Relaxed structures: Al0.625Ga0.375As/GaAs0.625P0.0625Sb0.3125 on AlAs(001)

Each layer is strained to the substrate's lattice, and an alloy is one quasirandom cell.

Bulk GaAs0.625P0.0625Sb0.3125, strained in its (001) plane (GaAs0.625P0.0625Sb0.3125), relaxed in r2SCAN+rVV10:
{"group": "Pm", "cell": {"a": 8.012, "b": 8.012, "c": 11.759, "beta": 90.0}, "sites": [["As", "1a", 0.243, 0, 0.4332], ["As", "1b", 0.2456, 0.5, 0.9425], ["As", "1b", 0.2463, 0.5, 0.4331], ["As", "1b", 0.7552, 0.5, 0.4323], ["As", "2c", 0.0007, 0.2514, 0.6871], ["As", "2c", 0.0011, 0.2504, 0.1885], ["As", "2c", 0.4988, 0.2504, 0.1885], ["Ga", "1a", 0.0119, 0, 0.5684], ["Ga", "1a", 0.4846, 0, 0.5534], ["Ga", "1a", 0.5163, 0, 0.0652], ["Ga", "1a", 0.9862, 0, 0.0687], ["Ga", "1b", 0.0112, 0.5, 0.0713], ["Ga", "1b", 0.4876, 0.5, 0.0678], ["Ga", "1b", 0.5035, 0.5, 0.5466], ["Ga", "1b", 0.9979, 0.5, 0.5613], ["Ga", "2c", 0.2392, 0.2635, 0.8143], ["Ga", "2c", 0.2478, 0.2477, 0.3117], ["Ga", "2c", 0.7516, 0.262, 0.3058], ["Ga", "2c", 0.7615, 0.2331, 0.8167], ["P", "1a", 0.7554, 0, 0.9424], ["Sb", "1a", 0.2479, 0, 0.9406], ["Sb", "1a", 0.7533, 0, 0.4342], ["Sb", "1b", 0.7528, 0.5, 0.9415], ["Sb", "2c", 0.5, 0.2519, 0.6863]]}

A superlattice of the two layers (17 Al, 41 As, 31 Ga, 1 P and 6 Sb atoms), relaxed in r2SCAN:
96
Lattice="8.0115 0 0 0 8.0115 0 0 0 34.6127" pbc="T T T"
Al 0 0.021 0.617
Al 0 3.987 0.629
Al 4.006 0.094 0.734
Ga 4.006 3.935 0.726
As 1.973 0.02 2.097
As 6.038 0.02 2.096
As 1.976 3.986 2.102
As 6.036 3.986 2.101
Al 1.98 2.004 3.538
Al 6.031 2.004 3.537
Al 1.997 6.008 3.499
Al 6.015 6.008 3.499
As 4.006 2.002 4.925
As -0.001 6.011 4.928
As 4.006 6.01 4.912
As 8.01 1.999 4.969
Ga 4.005 4.008 6.346
Ga 4.007 8.009 6.349
Ga 0.001 4.013 6.363
Al 0.004 8.001 6.365
As 2.008 4.008 7.777
As 6.005 4.009 7.773
As 2.007 8.007 7.777
As 6.008 8.007 7.772
Al 2.005 2.002 9.188
Ga 6.005 2.002 9.19
Al 2.005 6.008 9.192
Ga 6.005 6.008 9.194
As 0.003 1.999 10.611
As 4.004 1.997 10.614
As 0.002 6.01 10.614
As 4.003 6.013 10.611
Ga 4.009 4.009 12.023
Al 8.007 4.004 12.026
Al 4.011 8.006 12.039
Al 8.008 8.01 12.037
As 2.003 4.009 13.445
As 6.007 4.009 13.45
As 2.006 8.005 13.456
As 6.007 8.005 13.462
Al 2.016 2.007 14.86
Al 5.995 2.008 14.863
Al 2.005 6.001 14.881
Al 6.007 6.001 14.884
As 0.001 2.013 16.246
As 4.005 2.012 16.297
As 0.001 5.993 16.297
As 4.005 5.998 16.309
Ga 0 0.023 17.665
Ga 4.005 0.007 17.712
Ga 0 3.976 17.711
Ga 4.005 3.999 17.749
As 1.98 0.022 19.099
As 6.031 0.022 19.098
As 1.982 3.981 19.157
As 6.029 3.981 19.156
Ga 1.929 6.034 20.496
Ga 6.082 6.034 20.495
Ga 1.981 1.972 20.593
Ga 6.03 1.973 20.592
As 4.006 1.937 21.989
Sb 4.006 6.038 22.034
As 0 6.064 21.977
As 0 1.973 22.06
Ga 4.006 3.869 23.42
Ga 0 4.06 23.357
Ga 0 7.983 23.538
Ga 4.006 0.101 23.606
As 1.996 0.004 25.012
As 6.016 0.004 25.012
Sb 1.993 4.008 25
Sb 6.018 4.008 25
Ga 1.894 1.914 26.511
Ga 6.117 1.914 26.511
Ga 2.145 6.102 26.543
Ga 5.867 6.102 26.543
As 0 1.953 28.023
Sb 4.006 1.979 28.006
Sb 0 6.037 28.011
P 4.006 6.058 28.03
Ga 0 3.901 29.481
Ga 4.006 4.138 29.464
Ga 4.006 7.9 29.534
Ga 0 0.086 29.563
As 1.996 3.998 30.902
As 6.015 3.998 30.902
As 2 0.008 30.956
As 6.011 0.008 30.956
Ga 1.893 5.995 32.315
Ga 6.119 5.995 32.316
Ga 2.037 2.016 32.379
Ga 5.974 2.016 32.379
As 0 2.012 33.78
As 4.006 2.011 33.848
As 0 6.002 33.842
Sb 4.006 6.01 33.805
